Relaxed structures: amorphous Ge36Sb31Te33

A learned potential made each cell by melting and quenching, and DFT then relaxed it at 0 K.

A cell of the glass, with its volume free (Ge35Sb30Te32), relaxed in r2SCAN+rVV10:
97
Lattice="14.2897 0 0 0 14.2897 0 0 0 14.2897" pbc="T T T"
Te 8.581 10.352 0
Ge 7.759 13.953 0.047
Ge 5.389 3.423 0.099
Te 0.743 9.403 0.126
Sb 0.78 3.715 0.209
Te 2.557 5.974 0.197
Te 7.663 6.335 0.16
Sb 11.41 1.586 0.452
Ge 9.679 8.01 0.539
Te 13.825 0.18 1.024
Te 12.837 5.229 1.009
Sb 6.008 10.736 1.835
Ge 12.246 10.717 1.804
Ge 4.243 0.244 2.122
Sb 2.233 12.634 2.498
Sb 6.786 13.503 2.491
Sb 8.312 2.177 2.603
Te 5.117 4.359 2.551
Sb 1.001 8.082 2.588
Te 11.254 8.274 2.662
Ge 3.755 8.385 2.702
Ge 1.304 3.221 2.769
Ge 10.549 0.742 2.891
Sb 10.111 12.33 2.909
Sb 9.527 4.745 3.009
Ge 3.569 2.353 3.345
Ge 14.119 1.367 3.407
Te 7.31 8.193 3.52
Sb 14.277 10.591 3.653
Te 3.965 10.866 3.931
Ge 9.384 9.735 4.365
Sb 1.147 5.215 4.532
Ge 12.041 1.553 4.794
Ge 11.204 3.879 4.894
Te 1.324 14.019 4.852
Te 7.177 1.754 5.198
Sb 7.581 4.603 5.217
Te 3.953 7.085 5.174
Te 12.832 5.854 5.314
Te 11.53 12.313 5.367
Ge 3.283 1.713 5.74
Te 7.45 11.817 5.672
Ge 4.764 13.801 5.997
Sb 6.735 7.534 6.159
Te 13.993 9.299 6.192
Te 1.075 3.133 6.468
Te 10.117 8.241 6.614
Ge 9.515 13.02 6.927
Sb 2.452 8.864 6.952
Sb 9.808 4.424 7.123
Te 2.933 12.181 7.148
Te 4.93 3.84 7.232
Ge 12.05 1.276 7.429
Sb 9.38 1.487 7.644
Sb 6.461 10.025 7.621
Te 6.059 0.037 8.318
Sb 1.283 6.687 8.517
Sb 13.174 13.341 8.504
Ge 9.009 9.501 8.684
Te 1.97 0.732 8.82
Ge 3.691 5.58 8.805
Sb 12.818 3.414 8.988
Sb 10.699 11.779 9.093
Ge 4.722 11.82 9.222
Ge 4.576 2.154 9.302
Te 12.257 7.209 9.439
Te 5.643 7.254 9.456
Sb 0.783 10.547 9.61
Ge 12.525 9.8 9.937
Ge 8.899 1.258 10.349
Ge 4.084 9.253 10.364
Te 8.822 5.141 10.61
Ge 9.707 7.642 10.555
Ge 3.236 13.459 10.578
Ge 1.79 8.243 10.657
Sb 0.455 2.18 10.814
Sb 7.25 11.646 10.888
Te 2.999 4.431 11.058
Ge 6.473 2.411 11.155
Te 11.23 2.437 11.223
Ge 9.455 13.152 11.164
Sb 13.034 14.172 11.277
Ge 4.845 0.561 11.94
Te 1.161 12.344 11.889
Sb 5.587 4.893 12.137
Ge 7.536 9.203 12.116
Sb 12.829 5.908 12.488
Te 12.127 10.214 12.49
Ge 11.014 7.877 12.731
Ge 0.91 7.303 12.834
Ge 6.095 12.951 12.831
Te 4.9 8.973 12.946
Ge 9.489 4.641 13.25
Sb 7.759 2.319 13.775
Sb 10.313 13.236 13.892
Sb 4.173 11.52 13.981
Te 3.551 1.48 14.108

A cell of the glass, with its volume free (Ge37Sb32Te34), relaxed in r2SCAN+rVV10:
103
Lattice="14.6713 0 0 0 14.6713 0 0 0 14.6713" pbc="T T T"
Ge 8.069 5.659 0.024
Ge 13.407 10.037 0.091
Ge 3.416 10.514 0.11
Te 2.053 5.877 0.205
Te 8.243 11.402 0.542
Ge 2.835 1.981 0.842
Ge 6.099 7.207 0.763
Te 11.019 7.986 0.874
Ge 4.982 3.207 1.085
Ge 13.541 6.809 1.057
Ge 3.231 14.28 1.496
Ge 4.279 5.528 1.551
Sb 1.015 3.654 1.874
Te 8.992 4.306 2.049
Te 11.06 14.273 2.028
Sb 14.272 11.528 2.235
Sb 5.749 14.301 2.373
Ge 12.188 2.289 2.586
Ge 3.764 10.672 2.554
Te 7.344 8.361 2.801
Sb 6.505 11.272 2.82
Te 14.558 8.83 2.997
Sb 6.363 2.35 3.199
Ge 10.437 6.324 3.166
Te 12.955 5.319 3.278
Te 10.67 10.729 3.309
Sb 2.102 12.665 3.315
Ge 9.085 0.711 3.66
Te 14.551 1.313 3.782
Sb 2.746 4.974 3.785
Ge 12.301 12.748 3.934
Sb 3.117 8.715 4.364
Ge 4.163 2.874 4.63
Te 10.644 2.616 4.81
Sb 11.99 8.711 4.845
Sb 3.087 0.445 5.192
Te 6.765 5.649 5.417
Sb 5.81 8.326 5.355
Ge 9.491 6.12 5.779
Te 9.165 14.101 6.036
Sb 14.57 2.971 6.197
Te 3.234 10.947 6.174
Te 9.445 8.802 6.338
Sb 7.027 12.292 6.271
Te 13.609 10.526 6.367
Sb 12.986 0.627 6.617
Sb 0.031 6.831 6.641
Ge 5.153 14.255 6.775
Ge 2.228 1.958 7.192
Sb 4.466 3.519 7.222
Te 6.645 1.703 7.251
Sb 11.353 11.809 7.584
Te 3.821 7.167 7.662
Sb 0.389 13.577 7.713
Te 12.269 6.208 7.779
Te 9.105 4.72 8.311
Ge 6.559 5.725 8.257
Ge 2.782 9.455 8.276
Ge 0.35 8.913 8.397
Sb 1.529 5.164 8.486
Te 6.987 8.533 8.793
Te 11.166 1.299 8.876
Ge 9.645 8.137 9.037
Sb 3.946 13.457 9.124
Te 7.53 12.129 9.162
Ge 13.184 12.605 9.327
Sb 1.769 0.693 9.47
Te 14.257 3.42 9.835
Sb 7.983 0.208 9.991
Sb 10.147 10.665 9.98
Ge 14.194 10.487 10.167
Ge 12.859 6.533 10.375
Sb 3.887 10.527 10.488
Te 0.812 7.079 10.601
Te 3.908 4.047 10.66
Ge 11.983 14.254 10.75
Sb 9.861 3.328 10.907
Ge 6.734 6.823 10.906
Ge 5.458 14.643 10.975
Te 12.356 9.043 11.392
Ge 1.436 11.035 11.667
Te 4.318 7.797 11.843
Ge 4.314 1.874 12.057
Sb 1.333 4.154 12.143
Ge 11.569 5.174 12.126
Te 8.695 8.304 12.138
Sb 9.683 13.691 12.11
Sb 13.137 1.34 12.489
Sb 1.4 13.702 12.527
Te 7.339 4.203 12.613
Sb 6.931 10.998 12.751
Ge 5.577 13.292 13.042
Ge 2.101 1.687 13.156
Te 12.43 12.054 13.346
Te 10.439 1.541 13.367
Ge 10.047 6.59 13.554
Te 1.28 9.351 13.721
Ge 6.018 2.25 13.791
Ge 5.302 9.131 13.889
Te 13.206 4.308 13.953
Ge 3.409 12.923 14.121
Sb 14.001 14.051 14.496
Sb 7.261 0.005 14.625

A cell of the glass, with its volume free (Ge35Sb30Te32), relaxed in r2SCAN+rVV10:
97
Lattice="14.272 0 0 0 14.272 0 0 0 14.272" pbc="T T T"
Ge 6.113 2.136 0.026
Ge 8.281 13.123 0.093
Ge 0.885 5.41 0.289
Sb 13.898 0.768 0.447
Te 12.683 12.388 0.545
Te 2.545 7.46 0.561
Ge 4.561 10.673 0.776
Ge 0.284 10.398 0.882
Sb 6.484 5.636 1.074
Ge 7.797 8.02 1.105
Ge 12.816 5.779 1.191
Te 1.934 3.168 1.321
Sb 9.554 0.835 1.602
Ge 11.727 8.056 1.765
Te 5.695 12.958 1.782
Te 9.245 11.262 1.861
Ge 7.184 2.012 2.268
Te 12.314 3.57 2.499
Sb 3.008 13.989 2.533
Sb 8.486 4.374 2.646
Te 5.66 8.96 2.599
Te 2.339 11.183 2.579
Te 9.641 7.543 3.195
Te 0.019 0.246 3.34
Ge 3.229 7.469 3.35
Te 13.175 9.539 3.38
Te 4.387 4.94 3.717
Sb 11.417 11.9 3.913
Te 0.608 6.255 4.045
Sb 7.442 11.483 4.171
Sb 0.326 3.071 4.262
Ge 6.171 1.352 4.482
Ge 6.911 4.978 4.719
Te 10.222 0.893 4.853
Ge 4.092 14.269 4.94
Ge 7.85 13.96 5.234
Sb 10.553 4.129 5.453
Sb 7.216 7.484 5.633
Te 9.751 10.735 5.833
Ge 13.092 13.185 6.03
Te 3.287 8.825 6.126
Te 0.966 11.477 6.216
Te 2.397 1.529 6.327
Ge 6.2 3.043 6.33
Ge 1.025 7.449 6.303
Te 4.881 12.182 6.263
Sb 12.849 2.749 6.568
Sb 3.844 4.496 6.596
Te 11.411 6.654 6.806
Ge 4.948 6.947 6.95
Sb 13.459 9.329 6.904
Ge 0.264 0.351 7.616
Sb 8.674 3.815 7.757
Sb 7.932 13.498 7.839
Sb 8.698 6.728 8.003
Sb 10.304 0.872 8.077
Ge 5.995 1.067 8.1
Te 11.81 12.737 8.394
Ge 14.056 4.231 8.474
Sb 1.684 6.163 8.536
Ge 1.527 12.692 8.544
Te 6.785 10.015 8.952
Sb 4.09 13.485 9.005
Ge 12.208 5.673 9.214
Ge 5.267 7.849 9.187
Ge 0.44 8.814 9.241
Ge 0.348 1.997 9.556
Sb 4.258 3.659 9.823
Te 10.785 9.555 9.999
Ge 2.75 1.457 10.071
Te 10.257 4.277 10.191
Ge 12.724 7.853 10.328
Sb 14.194 11.362 10.325
Sb 6.656 2.2 10.451
Te 6.704 6.111 10.508
Sb 3.357 8.706 10.845
Ge 10.446 1.233 11.036
Ge 8.34 8.448 11.043
Sb 5.178 10.993 11.134
Te 13.125 0.912 11.433
Te 9.732 12.866 11.947
Te 0.969 4.808 11.962
Ge 3.572 4.762 12.171
Ge 11.862 11.22 12.21
Sb 5.94 0.173 12.425
Ge 3.351 1.027 12.386
Te 1.794 11.231 12.527
Te 13.506 8.011 12.843
Sb 4.711 7.078 12.891
Sb 7.528 4.068 13.102
Sb 11.747 5.003 13.072
Te 7.013 9.897 13.124
Te 9.658 6.972 13.232
Sb 9.997 2.619 13.558
Ge 3.836 2.963 13.825
Ge 11.241 9.109 13.772
Sb 2.083 13.63 13.92

A cell of the glass, with its volume free (Ge37Sb32Te34), relaxed in r2SCAN+rVV10:
103
Lattice="14.6767 0 0 0 14.6767 0 0 0 14.6767" pbc="T T T"
Ge 9.149 9.185 0.24
Sb 4.842 9.402 0.245
Sb 2.788 5.334 0.549
Sb 5.113 1.631 0.563
Sb 3.39 11.863 0.761
Te 11.898 0.911 0.897
Sb 7.307 4.753 0.905
Sb 0.826 8.075 1.442
Ge 10.688 7.672 1.501
Te 0.874 10.928 1.758
Sb 7.884 13.268 1.88
Te 7.978 2.201 2.147
Te 13.97 4.042 2.074
Te 7.747 10.44 2.086
Ge 1.899 3.833 2.603
Ge 9.21 6.024 2.638
Te 5.196 5.309 2.735
Te 0.245 0.117 2.944
Sb 12.991 8.356 2.954
Te 12.028 12.242 2.97
Ge 4.739 1.04 3.174
Sb 4.693 8.967 3.205
Ge 4.09 11.653 3.362
Ge 12.949 1.953 3.6
Ge 2.304 1.544 3.688
Ge 2.263 7.999 3.723
Ge 5.814 13.464 3.673
Ge 13.048 5.822 3.869
Ge 9.65 12.869 3.986
Te 7.576 7.39 4.236
Te 10.795 4.578 4.27
Ge 2.015 5.58 4.389
Ge 5.496 3.115 4.59
Te 10.049 0.674 4.835
Sb 9.88 8.795 4.891
Ge 2.481 11.745 5.291
Ge 13.709 9.548 5.363
Ge 12.989 11.899 5.369
Ge 1.489 9.429 5.597
Ge 14.613 5.484 5.741
Sb 7.686 4.28 5.819
Sb 0.48 13.524 5.945
Ge 6.353 13.557 6.123
Ge 1.979 2.177 6.165
Te 14.077 2.946 6.244
Te 3.558 4.425 6.216
Te 8.714 11.026 6.241
Te 5.275 9.349 6.573
Te 5.063 1.082 6.695
Ge 4.525 11.84 6.792
Ge 8.538 0.087 6.867
Sb 10.462 7.047 7.093
Ge 11.189 11.722 7.173
Ge 12.75 8.418 7.326
Ge 8.085 2.404 7.675
Sb 2.282 7.954 7.77
Ge 14.492 6.832 7.852
Te 6.581 5.627 8.1
Ge 10.157 13.62 8.298
Sb 14.442 12.28 8.536
Te 2.52 1.062 8.556
Te 12.12 0.598 8.669
Te 10.19 3.792 8.711
Ge 7.947 10.434 8.857
Ge 3.983 11.475 9.162
Sb 6.003 2.876 9.281
Sb 12.039 10.189 9.253
Sb 1.621 10.229 9.391
Sb 9.673 8.485 9.479
Te 13.492 5.422 9.798
Sb 5.609 9.497 9.864
Te 2.766 5.349 10.009
Sb 0.344 1.764 10.223
Te 8.591 12.691 10.198
Ge 8.571 5.387 10.264
Ge 10.35 1.733 10.484
Ge 0.335 13.802 10.665
Ge 4.124 12.827 11.212
Te 5.133 0.539 11.33
Ge 0.742 6.426 11.451
Sb 4.707 6.635 11.63
Te 7.55 3.373 11.713
Te 12.593 13.693 11.83
Sb 2.619 2.665 12.062
Ge 1.494 10.166 12.085
Te 11.919 3.102 12.166
Sb 10.148 6.837 12.173
Te 5.964 11.235 12.23
Sb 1.854 12.768 12.675
Te 13.645 9.776 12.799
Sb 8.992 0.071 12.907
Te 9.913 10.577 12.898
Ge 13.528 1.231 13.294
Te 0.662 4.44 13.349
Sb 2.764 8.097 13.346
Sb 4.932 4.322 13.518
Te 7.665 7.453 13.52
Sb 6.388 13.995 14.024
Sb 13.462 12.267 14.167
Te 2.395 1.048 14.441
Sb 9.811 2.457 14.419
Te 11.833 6.083 14.474
Sb 10.462 12.798 14.587

A cell of the glass, with its volume free (Ge35Sb30Te32), relaxed in r2SCAN+rVV10:
97
Lattice="14.3163 0 0 0 14.3163 0 0 0 14.3163" pbc="T T T"
Sb 4.677 3.534 0.059
Ge 1.758 10.854 0.184
Te 12.593 2.115 0.301
Ge 1.582 0.553 0.453
Ge 9.156 1.165 0.731
Ge 2.209 2.929 0.701
Te 11.34 6.005 0.931
Sb 8.109 8.087 0.976
Ge 5.582 8.96 1.193
Ge 7.198 12.509 1.408
Te 6.509 0.698 1.487
Ge 3.494 7.685 1.655
Ge 13.756 5.578 1.847
Te 9.725 12.442 2.118
Ge 1.88 9.443 2.321
Ge 9.24 5.063 2.393
Te 6.306 5.351 2.748
Ge 5.906 10.901 2.742
Te 0.736 13.851 2.689
Ge 2.22 3.749 3.023
Sb 14 8.048 2.993
Sb 9.579 9.692 3.021
Sb 12.957 1.408 3.093
Ge 3.708 5.8 3.29
Te 4.038 12.533 3.622
Te 9.666 2.671 3.684
Ge 6.781 2.546 4.011
Sb 13.997 4.027 4.007
Te 13.049 11.432 4.369
Te 3.439 2.026 4.536
Te 9.926 6.696 4.615
Sb 2.856 10.2 4.743
Te 7.387 10.08 4.754
Sb 10.579 13.972 4.841
Ge 7.174 6.621 5.13
Te 7.46 0.029 5.422
Sb 0.593 6.763 5.451
Ge 3.178 5.974 5.713
Sb 10.878 4.332 5.981
Sb 10.769 11.24 6.017
Sb 0.076 1.04 6.101
Ge 0.713 11.078 6.123
Te 6.768 4.193 6.44
Ge 4.855 13.918 6.415
Ge 3.404 3.592 6.81
Te 4.903 11.374 7.139
Te 11.738 1.124 7.212
Ge 8.306 1.984 7.162
Ge 0.325 8.83 7.163
Sb 4.166 7.868 7.299
Sb 11.98 8.525 7.423
Sb 1.497 13.259 7.54
Te 0.806 3.278 7.631
Te 8.452 7.926 7.722
Ge 3.819 1.362 8.204
Sb 9.446 5.336 8.43
Te 12.308 5.825 8.394
Sb 11.358 12.484 8.553
Te 6.406 1.126 8.91
Sb 1.833 7.602 9.012
Sb 5.846 6.324 9.055
Ge 13.897 13.086 9.361
Te 8.09 11.844 9.454
Sb 4.545 11.358 9.928
Sb 11.89 9.898 9.952
Te 3.671 4.798 10.202
Ge 2.298 9.868 10.368
Sb 8.687 9.289 10.46
Ge 0.029 10.955 10.578
Sb 6.676 3.36 10.721
Te 9.431 2.274 10.763
Sb 13.096 0.905 10.866
Sb 5.872 8.678 10.946
Te 2.878 1.294 11.002
Sb 12.804 7.269 11.374
Ge 7.053 13.428 11.48
Ge 2.315 13.014 11.6
Te 10.052 6.614 11.73
Sb 11.132 13.186 11.733
Te 14.197 4.635 11.794
Sb 5.298 1.388 12.539
Ge 9.028 0.318 12.556
Ge 4.243 5.524 12.696
Te 6.729 6.333 12.672
Ge 2.918 9.514 12.778
Ge 0.27 14.068 12.793
Sb 10.824 4.056 12.873
Ge 14.071 10.902 13.07
Ge 5.298 9.952 13.279
Te 9.085 10.119 13.41
Ge 7.009 11.761 13.355
Sb 2.303 7.062 13.653
Te 12.948 8.684 13.9
Te 8.387 3.601 14.235
Te 12.601 12.782 14.189
Te 3.438 13.007 14.16
Ge 0.124 4.052 14.299

A cell of the glass, with its volume free (Ge37Sb32Te34), relaxed in r2SCAN+rVV10:
103
Lattice="14.6817 0 0 0 14.6817 0 0 0 14.6817" pbc="T T T"
Sb 7.847 6.527 0.03
Sb 14.326 7.105 0.002
Ge 4.409 0.866 0.21
Sb 3.983 11.712 0.156
Sb 9.099 10.629 0.386
Te 0.795 10.712 0.421
Te 6.489 13.105 0.733
Ge 9.907 4.241 1.003
Te 12.998 13.97 0.962
Ge 3.746 6.525 1.267
Te 11.676 9.865 1.38
Te 11.956 2.64 1.577
Sb 1.263 2.263 1.868
Sb 4.759 8.887 1.892
Sb 5.93 2.99 2.068
Ge 0.29 12.686 2.132
Sb 10.439 13.241 2.271
Te 0.202 5.064 2.353
Te 2.389 14.176 2.545
Sb 8.546 7.846 2.585
Sb 9.667 1.261 3.079
Ge 9.304 5.337 3.231
Ge 3.496 3.091 3.274
Sb 2.333 9.723 3.28
Ge 13.03 3.783 3.696
Sb 2.986 5.655 3.842
Te 8.149 11.668 3.805
Ge 6.247 8.089 3.914
Ge 7.166 4.324 4.083
Te 12.803 7.652 4.214
Te 4.293 11.515 4.237
Te 6.958 0.542 4.268
Sb 10.339 9.85 4.448
Te 14.2 11.682 4.439
Ge 11.589 12.262 4.511
Sb 13.772 1.355 4.66
Ge 5.499 5.952 4.78
Sb 3.412 1.116 5.135
Sb 11.328 5.373 5.092
Sb 10.967 1.647 5.775
Sb 6.233 9.952 5.816
Sb 2.23 8.419 5.882
Ge 7.829 13.356 5.857
Sb 7.614 2.757 6.235
Ge 1.146 2.122 6.281
Ge 1.646 4.562 6.258
Ge 14.308 7.8 6.402
Sb 10.464 13.585 6.648
Te 8.966 8.596 6.814
Sb 3.225 12.884 6.882
Ge 5.341 6.125 7.235
Sb 4.906 2.368 7.279
Ge 2.122 10.549 7.471
Ge 5.904 13.026 7.494
Te 14.186 5.449 7.64
Te 13.652 13.49 7.652
Ge 3.524 4.601 7.927
Ge 5.277 8.499 7.939
Te 7.675 5.271 8.167
Te 12.987 9.285 8.27
Ge 0.029 11.267 8.59
Sb 1.291 1.312 8.841
Ge 5.797 0.403 8.921
Te 11.743 2.151 9.125
Sb 7.588 8.826 9.322
Sb 7.306 11.728 9.363
Te 8.259 1.137 9.461
Te 3.202 9.18 9.478
Ge 2.501 13.648 9.459
Ge 14.129 3.029 9.761
Ge 9.617 13.423 9.798
Ge 12.117 14.256 9.758
Te 11.321 6.484 10.231
Ge 13.969 7.274 10.182
Sb 2.602 5.334 10.316
Ge 6.51 4.012 10.358
Te 10.734 10.655 10.784
Ge 4.375 14.374 10.933
Sb 1.076 11.895 10.977
Sb 2.694 2.534 11.151
Te 5.101 6.213 11.232
Ge 5.745 12.323 11.419
Te 13.792 13.725 11.871
Te 8.497 4.64 12.097
Sb 0.04 2.211 12.302
Ge 11.639 4.613 12.285
Ge 10.87 8.302 12.253
Ge 9.486 13.831 12.296
Te 14.385 5.188 12.526
Te 13.547 9.028 12.481
Sb 4.806 10.165 12.54
Te 5.986 1.395 12.656
Ge 7.125 13.677 12.969
Ge 10.618 11.811 13.121
Te 10.625 1.287 13.213
Te 7.735 8.827 13.16
Te 2.748 13.903 13.409
Te 2.385 7.546 13.899
Ge 8.417 2.693 13.987
Ge 12.934 11.58 14.194
Te 2.835 3.186 14.299
Te 11.236 6.237 14.513
Sb 5.38 4.904 14.601
